Relaxed point defects in YLu3S6 (Fdd2)

Each is one defect in a periodic cell, named by the atoms that it adds and removes. Nearby atoms may have rearranged, and its site needn't be the most stable one. Unless it was free, the lattice is the bulk crystal's, which may come from another functional.

Mg in place of one Lu atom (Lu17MgS36Y6, charge +1), relaxed in r2SCAN:
60
Lattice="-10.8673 0 0 -5.4336 -11.6244 0 -5.4336 0 11.6294" pbc="T T T"
Lu -8.259 -9.764 0.083
Lu -13.582 -5.815 0.075
Lu -8.038 -1.855 0.081
S -13.602 -7.889 1.794
S -8.168 -7.7 1.841
S -8.135 -3.92 1.841
S -2.702 -3.734 1.788
S -13.598 -11.521 1.908
S -2.698 -0.097 1.913
Y -10.882 -7.711 1.979
Y -5.422 -3.902 1.982
Y -16.299 -11.62 2.346
Lu -13.576 -9.641 3.88
S -10.937 -9.596 3.937
Lu -8.148 -5.81 3.855
Lu -13.594 -1.982 3.879
S -5.366 -2.02 3.945
S -10.801 -5.875 3.974
S -5.497 -5.744 3.969
S -16.249 -9.704 4.07
S -10.92 -1.91 4.071
Lu -10.872 -11.617 5.68
S -13.596 -11.516 5.783
S -13.573 -7.795 5.789
Lu -16.282 -7.693 5.79
S -8.141 -7.647 5.783
S -8.17 -3.972 5.784
Lu -10.894 -3.919 5.791
S -13.604 -3.824 5.79
S -13.579 -0.107 5.783
Lu -10.855 -7.761 5.884
Lu -5.455 -3.864 5.885
Lu -16.305 -11.619 6.037
S -10.844 -9.754 7.605
S -5.455 -1.863 7.599
S -16.258 -9.554 7.701
S -16.309 -5.859 7.706
S -10.852 -5.759 7.702
S -10.909 -2.058 7.703
Y -13.537 -9.669 7.797
Y -8.147 -5.81 7.793
Y -13.63 -1.953 7.8
Mg -10.868 -11.622 9.182
S -13.511 -11.545 9.725
Lu -16.283 -7.706 9.662
Lu -10.895 -3.909 9.659
S -13.657 -0.073 9.725
S -18.947 -7.704 9.801
S -8.229 -3.919 9.808
S -13.617 -7.849 9.851
S -13.559 -3.772 9.852
S -10.867 -10.541 11.505
Lu -18.913 -9.762 11.505
Lu -8.251 -1.852 11.506
S -16.297 -1.079 11.507
S -16.299 -9.615 11.595
S -16.3 -5.865 11.601
Lu -13.583 -5.81 11.581
S -10.863 -5.748 11.601
S -10.864 -2.004 11.595

Mg in place of one Lu atom (Lu17MgS36Y6, atomic moments summing to 0.7 μB), relaxed in r2SCAN:
60
Lattice="-10.8673 0 0 -5.4336 -11.6244 0 -5.4336 0 11.6294" pbc="T T T"
Lu -8.138 -9.703 0.081
Lu -13.585 -5.808 0.084
Lu -8.158 -1.917 0.083
S -13.576 -7.839 1.841
S -8.167 -7.655 1.843
S -8.132 -3.966 1.846
S -2.722 -3.778 1.841
S -13.595 -11.524 1.854
S -2.702 -0.099 1.853
Y -16.299 -11.617 1.993
Y -10.871 -7.758 1.991
Y -5.428 -3.858 1.99
Lu -13.584 -9.686 3.859
Lu -8.152 -5.812 3.856
Lu -2.724 -1.937 3.862
S -16.236 -9.753 3.989
S -10.935 -9.624 3.971
S -10.802 -5.891 3.982
S -5.502 -5.724 3.98
S -5.372 -1.992 3.969
S -10.938 -1.861 3.984
Lu -16.285 -7.738 5.735
Lu -10.89 -3.875 5.735
Lu -10.871 -11.622 5.777
S -13.591 -11.546 5.772
S -13.578 -7.836 5.785
S -8.142 -7.662 5.777
S -8.163 -3.96 5.779
S -13.594 -3.785 5.788
S -13.583 -0.072 5.772
Lu -16.305 -11.623 5.916
Lu -10.864 -7.78 5.917
Lu -5.439 -3.837 5.916
S -10.854 -9.769 7.666
S -16.257 -9.587 7.667
S -16.313 -5.893 7.666
S -10.848 -5.719 7.666
S -10.908 -2.029 7.672
S -5.445 -1.847 7.667
Y -13.53 -9.72 7.8
Y -8.146 -5.813 7.778
Y -13.636 -1.901 7.801
Lu -16.307 -7.748 9.644
Mg -10.868 -11.619 9.657
Lu -10.869 -3.866 9.651
S -13.437 -11.551 9.791
S -13.654 -7.827 9.796
S -18.962 -7.675 9.789
S -8.213 -3.947 9.785
S -13.522 -3.793 9.795
S -13.735 -0.072 9.795
Lu -19.052 -9.698 11.522
Lu -13.582 -5.809 11.539
Lu -8.117 -1.921 11.518
S -10.881 -9.801 11.601
S -16.301 -9.591 11.585
S -16.302 -5.9 11.597
S -10.863 -5.721 11.599
S -10.865 -2.024 11.59
S -16.285 -1.818 11.603

Mg in place of one Lu atom (Lu35MgS72Y12, charge -1), relaxed in r2SCAN:
120
Lattice="5.4336 7.7496 -11.6294 5.4336 -7.7496 -11.6294 -10.8673 -3.8748 -11.6294" pbc="T T T"
Y -0.006 -3.87 -32.928
S 0.066 -2.014 -30.911
S 2.715 -3.792 -29.109
Lu 0.001 -3.878 -28.986
S -0.017 -5.9 -27.217
S 5.413 -2.033 -27.224
S 0.016 -1.85 -27.221
Y -2.715 -5.819 -27.1
Y 2.718 -1.938 -27.105
Lu 0.007 0.009 -25.218
S -2.649 -7.685 -25.098
S -2.786 -3.949 -25.096
S 2.783 -3.807 -25.099
S 2.654 -0.084 -25.101
S -2.649 0.073 -25.096
S -0.002 -5.908 -23.297
S 5.435 -2.03 -23.289
Lu -2.713 -1.939 -23.336
S 0.006 -1.85 -23.295
S 0.003 1.846 -23.294
Lu -2.722 -5.82 -23.174
Lu 2.719 -1.939 -23.172
Lu -2.707 1.939 -23.17
S -2.696 -7.841 -21.405
S 2.735 -3.96 -21.407
S -2.737 -3.794 -21.411
S -2.698 -0.088 -21.408
S 8.171 -0.098 -21.403
S 2.699 0.078 -21.407
S -2.736 3.962 -21.401
Y 0.01 -7.756 -21.285
Y -5.438 -3.882 -21.291
Y 5.429 -3.879 -21.286
Y 0.006 0.002 -21.282
Lu -2.713 -9.688 -19.404
Lu 2.705 -5.815 -19.405
Lu -2.711 -1.945 -19.403
Lu 8.15 -1.946 -19.405
Lu 2.715 1.934 -19.419
S 0.063 -5.879 -19.29
S -5.504 -5.739 -19.279
S -5.368 -2.007 -19.284
S 5.499 -2.015 -19.28
S -0.069 -1.875 -19.29
S 0.065 1.857 -19.276
S -5.499 2.008 -19.281
S 5.366 2.013 -19.271
Lu -5.432 -7.751 -17.527
S -2.726 -7.839 -17.482
S 2.709 -7.651 -17.472
S 2.72 -3.962 -17.487
Lu -0.004 -3.877 -17.474
S -2.726 -3.792 -17.485
S 8.148 -3.793 -17.473
S -2.711 -0.101 -17.476
S 8.157 -0.093 -17.476
Lu -5.418 -0.007 -17.515
Lu 5.436 0.001 -17.528
S 2.73 0.089 -17.484
S 2.722 3.789 -17.483
Lu 0.007 3.874 -17.534
Lu -5.429 -3.867 -17.355
Lu 5.419 -3.883 -17.352
Lu 5.433 3.879 -17.359
Lu -0.001 -7.712 -17.336
Lu 0.002 -0.035 -17.339
S -5.457 -5.901 -15.595
S 5.396 -5.893 -15.585
S -0.006 -5.732 -15.591
S 0.004 -2.017 -15.594
S -5.398 -1.854 -15.589
S 5.456 -1.851 -15.592
S 5.417 1.848 -15.59
S 0.02 2.033 -15.594
Y -8.157 -5.809 -15.474
Y 2.716 1.936 -15.48
Y 2.661 -5.774 -15.438
Y -2.662 -1.977 -15.437
Lu -5.424 -0.016 -13.594
Lu 5.424 -0.01 -13.59
Lu 0.001 3.878 -13.597
S 2.779 -7.69 -13.468
S -8.218 -3.946 -13.467
Mg 0.002 -3.874 -13.497
S 2.577 -3.937 -13.464
S -2.573 -3.815 -13.464
S -2.778 -0.06 -13.467
S 2.778 0.081 -13.474
S 2.653 3.804 -13.47
S 5.436 -5.895 -11.665
Lu -2.655 -5.803 -11.733
Lu -8.146 -1.941 -11.707
S -5.432 -1.852 -11.665
Lu 2.661 -1.949 -11.732
S 5.434 -1.851 -11.665
S 5.431 1.848 -11.664
Lu -2.714 1.933 -11.705
S 0.002 2.027 -11.664
Lu 2.719 5.814 -11.71
S 5.438 5.902 -11.669
Lu 2.682 -5.799 -11.562
S 0.015 -5.728 -11.646
Lu -2.677 -1.953 -11.562
S -0.008 -2.018 -11.648
Lu 2.711 1.932 -11.545
S -2.702 -3.968 -9.777
S 2.708 -3.782 -9.774
S 2.737 -0.081 -9.775
S -2.734 0.09 -9.776
S 2.696 3.96 -9.776
Y 0.001 -3.87 -9.684
Lu 2.707 -1.935 -7.782
S 0.062 -2.005 -7.639
S -5.502 -1.856 -7.642
S -0.069 2.006 -7.648
Lu -0.017 0.003 -5.88
S 2.715 -3.786 -5.846
S 2.717 -0.083 -5.845
S 0.014 -1.85 -3.952
Lu -0.009 0.018 -1.964
